Relaxed structures from a DFT study of a Si dangling bond (backed by three N) near the interface of SiO2 on Si3N4 (model 2)

They can include metastable forms and reference structures, such as a clean host or a free molecule. Learned potentials proposed many of the starting structures, and made any amorphous part.

A periodic cell (H33N162O144Si188, charge -1), relaxed in HSE06:
527
Lattice="11.3 11.3 0 -11.3 11.3 0 -0.2279 0.9257 25.4412" pbc="T T T"
O -1.446 2.137 0.098
O 3.107 3.386 0.132
O -0.81 9.266 0.116
Si -9.785 11.962 0.146
Si 1.513 11.962 0.147
O -1.447 13.438 0.099
O 3.105 14.686 0.136
O -0.807 20.565 0.113
H -5 5.015 0.384
H -5.001 16.316 0.385
H -8.869 9.178 0.683
H 2.428 9.176 0.686
N -4.071 5.167 0.756
O -0.629 6.54 0.825
N -4.072 16.468 0.756
O -0.63 17.841 0.827
N 2.087 5.81 0.867
H -3.686 8.984 0.927
H 7.612 8.986 0.926
Si -2.592 12.59 0.904
Si 8.709 12.587 0.902
N 2.085 17.11 0.868
O -8.39 12.232 0.97
O 2.909 12.231 0.971
H 2.617 6.622 1.16
N -4.333 8.275 1.224
N 6.965 8.277 1.223
N -10.974 11.457 1.242
N 0.325 11.458 1.245
H 2.613 17.923 1.163
Si 0.23 9.709 1.294
Si 0.232 21.007 1.292
N -3.962 13.644 1.353
N 7.338 13.642 1.352
N 1.831 9.103 1.5
Si -8.207 13.769 1.476
Si 3.09 13.768 1.479
N 1.834 20.403 1.497
N -1.721 4.223 1.555
N -1.721 15.524 1.556
Si -3.996 6.613 1.662
Si -3.997 17.915 1.662
Si -3.421 3.947 1.795
Si -3.422 15.25 1.796
H -5.64 11.736 1.91
H 5.659 11.735 1.906
N 1.571 2.992 2.217
Si 1.721 4.802 2.211
Si -1.118 5.734 2.171
N 1.568 14.29 2.22
Si 1.719 16.102 2.212
Si -1.119 17.035 2.173
Si -5.292 13.082 2.402
Si 6.007 13.08 2.401
N -5.452 6.652 2.522
N 5.844 6.654 2.518
Si -5.434 8.339 2.546
Si 5.865 8.342 2.545
N -2.088 12.141 2.507
N 9.213 12.138 2.505
N -6.813 14.026 2.485
N 4.486 14.024 2.486
N -2.574 6.5 2.747
N -2.576 17.801 2.746
N -0.503 9.772 2.826
Si -0.501 11.493 2.774
Si 10.8 11.491 2.772
N -0.5 21.071 2.823
N -6.988 8.906 2.929
N 4.31 8.906 2.93
N 0.36 5.539 3.039
Si -8.625 9.311 3.009
Si 2.674 9.313 3.011
N 0.359 16.838 3.04
H 5.352 6.017 3.111
H 5.35 17.313 3.108
H -1.164 9.131 3.23
H -1.152 20.428 3.237
H -8.617 11.674 3.276
H 2.675 11.675 3.274
N -3.816 4.253 3.487
N -3.816 15.556 3.489
N 2.752 4.875 3.577
N 2.751 16.174 3.576
N -8.485 10.849 3.831
N 2.811 10.852 3.83
Si 1.103 2.445 3.892
Si 1.099 13.747 3.896
Si -7.511 14.815 3.934
Si 3.787 14.814 3.935
Si -2.845 12.533 4.008
Si 8.455 12.528 4.006
N -4.511 13.039 3.971
N 6.789 13.036 3.969
N 0.27 0.941 4.11
N -4.838 8.923 4.103
N 6.461 8.926 4.101
N 0.266 12.241 4.114
Si -3.137 5.666 4.17
N 1.95 8.284 4.185
Si -3.139 16.97 4.172
N 1.953 19.582 4.183
H 0.997 8.602 4.345
H 1.003 19.907 4.351
Si 1.21 5.071 4.489
Si 1.209 16.37 4.491
Si -6.498 8.797 4.61
Si 4.803 8.798 4.611
N -8.639 13.701 4.595
N 2.658 13.701 4.598
Si -4.59 14.634 4.726
Si 6.709 14.631 4.723
N 0.341 3.63 4.904
N 0.338 14.93 4.908
N -2.125 2.441 5.051
N -2.126 13.743 5.057
N -6.251 15.057 5.062
N 5.049 15.056 5.062
N -1.735 5.456 5.196
N -4.282 6.42 5.223
N -7.054 7.209 5.188
N 4.243 7.21 5.189
N -2.46 11.266 5.187
N 8.843 11.264 5.184
N -1.736 16.758 5.195
N -4.287 17.725 5.219
Si -3.991 8.124 5.336
Si 7.308 8.129 5.338
Si 2.584 7.42 5.5
N -2.309 8.24 5.528
Si -7.966 11.137 5.465
Si 3.334 11.14 5.463
Si 2.584 18.717 5.499
N -2.31 19.54 5.527
Si -1.232 3.833 5.618
Si -1.236 15.138 5.627
N 1.752 5.914 5.803
Si -10.892 11.568 5.778
Si 0.408 11.572 5.782
N 1.758 17.21 5.803
N -7.056 9.781 5.866
N 4.242 9.784 5.861
N -0.109 9.904 5.928
N -0.108 21.203 5.919
Si -1.852 9.847 5.961
Si 9.449 9.844 5.966
Si -5.77 6.704 6.145
Si 5.53 6.707 6.147
N -7.035 12.406 6.214
N 4.264 12.408 6.214
Si -8.466 13.33 6.248
N -9.338 11.804 6.341
N 1.961 11.804 6.345
Si -2.098 12.565 6.299
Si 9.202 12.563 6.294
Si 2.833 13.33 6.251
N -3.951 15.103 6.27
N 7.352 15.099 6.266
Si -1.742 6.778 6.377
Si -1.743 18.081 6.379
N -5.06 8.226 6.705
N 6.233 8.232 6.702
Si -6.438 15.159 6.819
Si 4.858 15.156 6.82
N -0.539 1.162 6.917
N -0.541 12.462 6.924
N 2.054 8.028 7.057
Si 0.508 8.799 7.139
N -0.288 18.507 7.139
N 2.057 19.328 7.051
Si 0.511 20.104 7.139
N -0.291 7.205 7.151
Si -5.977 9.58 7.231
Si 5.316 9.585 7.234
N -8.113 14.777 7.156
N 3.185 14.776 7.159
Si 1.261 6.455 7.325
N -5.841 16.76 7.297
N 5.461 16.757 7.296
Si 1.26 17.758 7.323
N -1.138 3.805 7.42
Si -4.095 5.175 7.355
N -1.145 15.11 7.427
Si -4.095 16.48 7.367
N -2.512 10.044 7.528
N 8.785 10.04 7.53
N -5.166 11.064 7.493
N 6.129 11.066 7.503
N -2.723 6.171 7.648
N -3.103 12.746 7.649
N 8.196 12.742 7.64
N -2.724 17.474 7.645
Si -6.272 12.368 7.727
Si 5.022 12.368 7.731
Si 7.295 14.15 7.737
Si -4.003 14.158 7.742
N -5.673 13.95 7.823
N 5.625 13.95 7.822
Si -0.47 2.368 8.139
Si -3.611 11.171 8.136
Si 7.688 11.167 8.145
Si -0.474 13.676 8.141
H -2.153 9.408 8.229
H -2.229 20.656 8.221
N 1.129 2.643 8.623
Si 2.362 3.793 8.611
Si -2.032 4.831 8.572
N 0.095 9.502 8.609
H -0.097 10.493 8.591
N 1.124 13.948 8.625
Si 2.357 15.101 8.611
Si -2.032 16.152 8.594
N 0.114 20.809 8.602
H -0.131 21.787 8.579
N -3.601 4.146 8.746
N 1.823 5.481 8.665
N -6.663 9.36 8.743
N 4.584 9.386 8.725
N 1.821 16.783 8.66
N -3.601 15.451 8.752
H 4.122 8.494 8.934
H -7.123 8.464 8.957
N -7.031 12.099 9.289
N 4.251 12.112 9.287
H -3.596 11.012 9.561
H 7.711 11.039 9.569
N -0.933 1.913 9.823
N -0.934 13.209 9.829
N -1.218 5.238 10.018
N 3.702 7.282 10.044
Si -6.798 10.523 9.962
Si 4.5 10.534 9.961
N -1.221 16.566 10.03
Si 2.224 6.406 10.058
N -8.081 14.718 10.13
N 3.207 14.731 10.135
Si 2.213 17.711 10.053
N 3.711 18.568 10.051
Si 0.726 2.159 10.238
Si 0.028 8.815 10.163
Si 0.723 13.478 10.242
Si -0.002 20.097 10.154
H 4.604 6.88 10.258
H 4.579 18.122 10.311
N 1.368 7.831 10.421
N 1.379 19.143 10.39
Si -7.734 13.063 10.523
Si 3.562 13.078 10.523
N -1.539 8.109 10.604
H -4.228 8.409 10.592
N -1.537 19.424 10.582
N -9.352 12.445 10.796
N 1.941 12.455 10.802
N -8.212 10.075 10.928
N 3.078 10.075 10.932
Si -1.661 6.502 11.067
Si 2.908 8.404 11.106
N 0.229 10.177 11.145
N 5.746 10.758 11.148
Si -1.699 17.85 11.093
Si 2.896 19.703 11.094
N 0.228 21.47 11.127
N 0.722 3.528 11.236
Si 8 8.666 11.158
N -5.537 10.716 11.155
N -3.442 12.869 11.241
N 7.847 12.888 11.235
N 0.705 14.841 11.242
Si -3.025 8.658 11.383
N -2.696 10.33 11.434
N 8.579 10.338 11.422
Si -1.787 13.296 11.381
Si 9.51 13.261 11.379
H -4.042 13.666 11.42
H 7.253 13.691 11.395
Si 2.301 3.978 11.511
Si -0.597 4.495 11.507
Si -9.6 10.947 11.536
Si 1.714 10.962 11.547
Si 2.283 15.289 11.515
Si -0.61 15.834 11.511
N 2.274 5.625 11.583
O -3.238 6.309 11.611
N 2.263 16.933 11.582
O -3.233 17.468 11.646
Si -4.008 11.352 11.74
Si 7.296 11.36 11.735
Si -1.154 10.633 12.008
Si -1.183 21.875 11.986
N -6.889 12.906 12.107
N 4.401 12.934 12.107
N -1.762 3.484 12.196
N -1.765 14.798 12.198
N -0.574 6.028 12.339
O 4.659 5.336 12.413
N 10.446 12.245 12.397
N -0.85 12.276 12.414
O 4.652 16.678 12.418
N -0.578 17.349 12.355
Si -6.196 11.368 12.593
Si 5.107 11.399 12.589
N 3.277 7.867 12.684
N 3.259 19.178 12.68
Si 3.302 6.185 12.825
Si 3.271 17.5 12.832
O 7.052 15.242 12.949
O 2.675 3.385 12.955
O 2.671 14.711 12.964
O -4.251 15.174 12.989
N -3.123 8.245 13.098
N -3.134 19.52 13.067
Si -3.489 17.878 13.248
Si -3.482 6.573 13.26
N -9.745 11.188 13.282
N 1.558 11.21 13.293
H -7.694 8.53 13.363
H 3.658 8.511 13.358
N -4.661 11.395 13.384
N 6.63 11.432 13.382
Si -5.546 16.032 13.439
Si 5.742 16.061 13.431
Si -2.712 3.892 13.539
O -7.223 10.514 13.48
O 4.074 10.537 13.469
Si -7.383 13.837 13.498
Si 3.914 13.859 13.497
N -0.994 10.14 13.648
Si -2.705 15.201 13.554
N -0.997 21.403 13.627
Si -0.05 11.57 13.808
Si -0.069 22.826 13.785
O -4.914 6.184 13.948
O -4.918 17.447 13.955
N -2.414 5.494 14.117
Si -0.882 6.279 14.051
N -2.424 16.788 14.146
Si -0.902 17.586 14.063
O -6.364 14.867 14.245
O 4.948 14.888 14.237
Si -2.145 20.31 14.211
O 2.905 5.775 14.347
Si -2.113 9.047 14.261
Si -8.409 11.271 14.298
Si 2.904 11.29 14.304
O 2.894 17.086 14.354
O -7.867 12.777 14.609
O 3.438 12.8 14.613
O -1.203 7.751 14.719
O -2.495 14.099 14.744
O 8.768 14.113 14.74
O -1.205 19.052 14.74
O 0.335 5.704 14.94
Si -4.361 11.002 15.033
Si 6.943 11 15.018
O 0.323 17 14.953
O 0.044 0.853 15.248
O -3.122 9.922 15.235
O 8.178 9.934 15.202
O 0.059 12.179 15.272
Si 1.835 5.571 15.533
Si 1.817 16.874 15.539
O -5.677 10.323 15.715
O 5.621 10.326 15.704
O -8.409 10.537 15.732
O 2.896 10.55 15.733
O -4.129 12.388 15.878
O 7.162 12.386 15.882
O 1.898 4.081 16.164
Si -3.001 13.512 16.169
Si 8.285 13.508 16.171
O 1.897 15.382 16.172
Si -7.042 10.151 16.545
Si 4.265 10.155 16.542
O 2.189 6.671 16.669
O 2.187 17.968 16.678
Si -0.328 0.863 16.82
Si -0.325 12.173 16.845
O -7.246 8.605 16.939
O 4.051 8.61 16.935
O 9.441 12.659 16.944
O -1.862 12.648 16.955
O -3.473 14.805 17.062
O 7.823 14.808 17.064
O 0.505 2.09 17.435
Si 1.797 3.045 17.394
O -2.297 5.965 17.422
O -8.234 13.361 17.35
O 3.057 13.355 17.352
Si 1.797 14.351 17.404
O -2.292 17.263 17.425
O -0.638 8.088 17.545
O 0.057 10.713 17.487
O 0.499 13.401 17.466
O -0.633 19.386 17.549
O 0.054 22.013 17.484
Si 2.963 7.674 17.673
Si 2.959 18.974 17.678
Si -3.406 4.874 17.948
O -6.97 11.08 17.862
O 4.336 11.08 17.863
Si -3.402 16.174 17.945
O -4.896 5.549 18.072
O -4.893 16.846 18.069
Si 0.246 9.271 18.245
Si 0.244 20.573 18.243
Si -1.206 6.774 18.322
O 1.794 8.675 18.315
Si -1.203 18.074 18.321
O 1.796 19.981 18.317
Si 3.771 12.448 18.468
Si -7.529 12.45 18.467
O 3.945 6.768 18.645
O 3.943 18.071 18.653
O 1.767 3.87 18.777
O 0.077 5.88 18.777
O 1.778 15.175 18.788
O 0.08 17.179 18.778
O -6.325 13.348 19.06
O 4.971 13.353 19.058
Si -6.045 17.237 19.169
Si 5.252 17.239 19.174
O -2.824 4.55 19.42
O -2.826 15.845 19.419
Si 0.825 4.778 19.71
O -1.912 7.311 19.686
O -0.439 9.472 19.728
O -8.572 12.119 19.682
O 2.731 12.113 19.684
Si 0.828 16.081 19.714
O -1.908 18.609 19.688
O -0.439 20.775 19.728
O -6.608 15.859 19.817
O 4.691 15.861 19.822
O -2.526 13.409 20.122
O 8.77 13.411 20.119
O -0.383 3.863 20.334
Si -6.346 14.361 20.319
Si 4.952 14.362 20.32
O -0.381 15.164 20.335
Si -1.986 3.637 20.443
O -5.297 6.731 20.384
Si -1.984 14.938 20.442
O -5.298 18.03 20.381
Si -1.428 8.528 20.633
Si -1.426 19.828 20.631
O 1.877 5.426 20.763
O -4.858 11.756 20.796
O 6.437 11.758 20.795
O 1.875 16.731 20.77
Si -3.82 12.988 21.004
Si 7.476 12.988 21.003
O -4.875 14.246 21.005
O 6.423 14.247 21.005
O -2.769 9.194 21.262
Si -8.354 12.446 21.255
Si 2.946 12.443 21.257
O -7.562 13.886 21.314
O 3.738 13.883 21.315
O -2.768 20.493 21.261
O -2.413 4.01 21.947
O -0.523 7.971 21.854
O -7.318 11.348 21.871
O 3.98 11.346 21.876
O -2.413 15.311 21.947
O -0.52 19.273 21.854
Si -5.395 6.506 21.994
O -9.77 12.399 22.048
O 1.529 12.397 22.049
Si -5.396 17.806 21.99
Si 2.654 6.032 22.071
Si -5.731 11.327 22.131
Si 5.568 11.326 22.132
Si 2.655 17.335 22.076
O 4.278 6.255 22.206
O 2.095 7.544 22.166
O 4.279 17.557 22.211
O 2.099 18.847 22.175
O -5.196 9.861 22.412
O 6.106 9.861 22.412
O -3.137 12.622 22.435
O 8.161 12.621 22.433
Si -3.777 9.111 22.548
Si 7.525 9.11 22.546
O 1.118 9.921 22.578
O -4.675 16.505 22.594
O 6.626 16.505 22.596
O 1.12 21.223 22.578
O -4.425 7.625 22.711
Si 0.812 8.351 22.678
O -4.426 18.925 22.707
Si 0.812 19.653 22.68
Si -10.506 11.4 23.119
Si 0.793 11.399 23.12
Si -3.389 4.432 23.168
Si -3.39 15.733 23.168
O 2.139 5.055 23.252
O 2.141 16.355 23.256
O -0.817 11.541 23.372
O 10.484 11.542 23.37
O -5.425 12.245 23.454
O 5.874 12.244 23.455
O -2.914 9.82 23.755
O 8.387 9.819 23.753
Si -3.964 12.878 23.806
Si 7.336 12.877 23.805
O -4.062 14.473 23.946
O 7.24 14.472 23.946
O -2.414 5.186 24.213
O 0.583 7.973 24.215
O -2.416 16.487 24.213
O 0.58 19.276 24.217
Si -1.946 10.963 24.443
Si 9.356 10.961 24.441
O 1.04 2.837 24.563
Si 1.561 4.383 24.594
O -9.796 11.624 24.568
O 1.502 11.624 24.57
O 1.039 14.138 24.565
Si 1.56 15.683 24.597
N 0.146 5.26 25.079
N -3.054 12.205 25.121
N 8.248 12.203 25.119
N 0.144 16.561 25.08
Si -1.444 4.665 25.427
Si 0.423 6.94 25.415
Si -1.446 15.967 25.428
Si 0.421 18.241 25.416
